Relaxed crystal structures

KLi2F3 (Cmc21), relaxed in r2SCAN:
{"group": "Cmc2_1", "cell": {"a": 9.907, "b": 5.727, "c": 5.322}, "sites": [["Li", "8b", 0.1825, 0.1617, 0], ["K", "4a", 0, 0.2947, 0.5043], ["F", "4a", 0, 0.2248, 0.0074], ["F", "8b", 0.2304, 0.1062, 0.6713]]}

NaLi2F3 (Cmc21), relaxed in r2SCAN:
{"group": "Cmc2_1", "cell": {"a": 9.92, "b": 5.726, "c": 4.807}, "sites": [["Li", "8b", 0.1734, 0.1628, 0], ["Na", "4a", 0, 0.3175, 0.5291], ["F", "4a", 0, 0.2931, 0.0513], ["F", "8b", 0.1907, 0.1421, 0.6171]]}

RbLi2F3 (Cmc21), relaxed in r2SCAN:
{"group": "Cmc2_1", "cell": {"a": 9.908, "b": 5.853, "c": 5.404}, "sites": [["Li", "8b", 0.1849, 0.1496, 0], ["Rb", "4a", 0, 0.3081, 0.4945], ["F", "4a", 0, 0.1841, 0.9938], ["F", "8b", 0.2474, 0.1042, 0.6773]]}

RbLi2F3 (Pbcn), relaxed in r2SCAN:
{"group": "Pbcn", "cell": {"a": 9.908, "b": 5.856, "c": 5.403}, "sites": [["Li", "8d", 0.1848, 0.1494, 0.2565], ["Rb", "4c", 0, 0.6918, 0.25], ["F", "4c", 0, 0.1839, 0.25], ["F", "8d", 0.2474, 0.1045, 0.9337]]}

RbLi2F3 (Pnma), relaxed in r2SCAN:
{"group": "Pnma", "cell": {"a": 5.899, "b": 9.939, "c": 5.628}, "sites": [["Li", "8d", 0.1591, 0.0696, 0.077], ["Rb", "4c", 0.6498, 0.25, 0.9727], ["F", "4c", 0.1673, 0.25, 0.0185], ["F", "8d", 0.8782, 0.0228, 0.2076]]}
